Relaxed point defects in ZnInAsSe (R3m)

Each is one defect in a periodic cell, named by the atoms that it adds and removes. Nearby atoms may have rearranged, and its site needn't be the most stable one. Unless it was free, the lattice is the bulk crystal's, which may come from another functional.

Sb in place of one As atom (As11In12SbSe12Zn12, charge +2), relaxed in r2SCAN+rVV10:
48
Lattice="-8.346 2.4093 -6.7598 -2.0865 -8.4325 -6.7598 -10.4325 1.2046 6.7598" pbc="T T T"
Sb -10.205 -6.162 -10.464
In -10.39 -3.443 -10.068
Se -8.997 -6.862 -8.065
Se -6.288 -3.682 -7.555
Se -14.624 -3.576 -7.584
Se -4.017 -7.258 -7.489
Se -10.529 -3.458 -7.452
Se -8.324 -0.017 -7.535
Zn -16.613 -4.871 -6.799
Zn -8.483 -4.705 -6.813
Zn -12.593 -4.752 -6.718
Zn -10.474 -1.117 -6.699
As -4.14 -4.901 -4.375
As -16.458 -4.771 -4.38
As -8.328 -4.801 -4.397
As -6.245 -1.467 -4.408
As -14.633 -1.252 -4.351
As -12.418 -4.807 -4.31
As -18.761 -1.156 -4.344
As -10.477 -1.14 -4.301
As -12.581 2.449 -4.346
In -5.716 0.852 -3.674
In -6.258 -5.978 -3.46
In -14.646 1.15 -3.503
In -14.445 -6.06 -3.432
In -10.346 -6.022 -3.433
In -4.117 -2.53 -3.432
In -16.733 -2.397 -3.416
In -12.536 -2.404 -3.441
In -8.436 -2.407 -3.42
In -10.623 1.187 -3.255
Se -12.547 -2.394 -0.79
Se -8.396 -2.369 -0.788
Se -4.22 -2.444 -0.793
Se -14.667 1.192 -0.831
Se -10.343 -5.999 -0.741
Se -10.654 1.252 -0.653
Zn -16.672 -0.067 -0.06
Zn -8.558 0.051 -0.074
Zn -14.589 -3.574 -0.015
Zn -6.352 -3.607 0.009
Zn -10.47 -3.549 0.004
Zn -12.663 -0.023 0.04
Zn -3.681 -0.289 0.14
As -8.313 0.046 2.344
As -12.538 -0.021 2.454
In -10.384 -1.156 3.274
Zn -10.26 1.156 6.359

Sb in place of one As atom (As23In24SbSe24Zn24), relaxed in r2SCAN+rVV10:
96
Lattice="12.519 7.2278 0 12.519 -7.2278 0 -4.173 4.8185 -13.5197" pbc="T T T"
Zn 2.09 1.209 -13.514
Zn 6.265 1.21 -13.515
Zn 14.608 1.211 -13.511
Zn 8.347 4.82 -13.512
Zn 16.695 4.821 -13.515
Zn 6.257 8.437 -13.517
Zn 10.44 8.434 -13.517
Sb 8.337 -2.41 -11.113
As 2.097 1.2 -11.096
As 6.243 1.239 -11.094
As 10.454 1.245 -11.1
As 14.606 1.203 -11.092
As 0.042 4.816 -11.099
As 4.177 4.816 -11.107
As 8.346 4.829 -11.095
As 12.519 4.822 -11.109
As 16.654 4.819 -11.095
As 6.236 8.4 -11.096
As 10.454 8.399 -11.096
In 4.183 -0.003 -10.191
In 12.52 -0.002 -10.2
In 2.118 3.606 -10.202
In 6.258 3.638 -10.198
In 10.442 3.644 -10.199
In 14.581 3.61 -10.196
In 4.159 7.203 -10.192
In 8.347 7.235 -10.193
In 12.541 7.21 -10.2
In 8.356 0.124 -10.14
In -1.976 3.556 -10.145
In 18.67 3.551 -10.131
Se 12.523 -0.007 -7.55
Se 10.453 -3.619 -7.506
Se 4.174 0.007 -7.539
Se 8.353 0.026 -7.501
Se 16.688 -0.005 -7.538
Se 2.088 3.613 -7.549
Se 6.271 3.623 -7.545
Se 10.436 3.616 -7.546
Se 14.602 3.609 -7.543
Se 18.753 3.607 -7.495
Se 8.352 7.23 -7.542
Se 12.525 7.235 -7.545
Zn 6.259 -1.194 -6.75
Zn 14.605 -1.211 -6.756
Zn 4.181 2.421 -6.769
Zn 12.517 2.401 -6.766
Zn 20.864 2.411 -6.76
Zn 6.264 6.03 -6.758
Zn 10.44 6.026 -6.764
Zn 14.606 6.023 -6.766
Zn 10.441 -1.198 -6.748
Zn 0.017 2.408 -6.739
Zn 8.352 2.433 -6.735
Zn 16.67 2.395 -6.734
As 4.189 2.418 -4.354
As 12.516 2.392 -4.352
As 12.527 -4.822 -4.326
As 6.261 -1.201 -4.331
As 10.434 -1.201 -4.329
As 14.605 -1.206 -4.337
As 18.782 -1.201 -4.339
As 8.349 2.421 -4.32
As 16.683 2.401 -4.318
As 20.853 2.417 -4.345
As 10.433 6.024 -4.348
As 14.608 6.021 -4.349
In 2.111 1.207 -3.463
In 22.944 1.21 -3.464
In 12.521 4.803 -3.47
In 8.351 -2.408 -3.43
In 12.523 -2.411 -3.435
In 16.698 -2.407 -3.441
In 6.266 1.209 -3.434
In 10.434 1.208 -3.428
In 14.599 1.199 -3.427
In 18.781 1.203 -3.43
In 8.352 4.829 -3.429
In 16.695 4.817 -3.439
Se 8.35 -2.406 -0.777
Se 12.521 -2.405 -0.784
Se 16.696 -2.408 -0.788
Se 2.112 1.219 -0.816
Se 6.262 1.212 -0.782
Se 10.436 1.207 -0.777
Se 14.605 1.205 -0.776
Se 18.782 1.209 -0.778
Se 22.938 1.218 -0.817
Se 8.345 4.823 -0.78
Se 12.523 4.792 -0.824
Se 16.697 4.821 -0.786
Zn 12.522 7.224 -0.154
Zn 14.608 -3.605 -0.002
Zn 4.181 0.001 -0.001
Zn 8.347 0.005 -0.001
Zn 16.695 0.002 -0.003
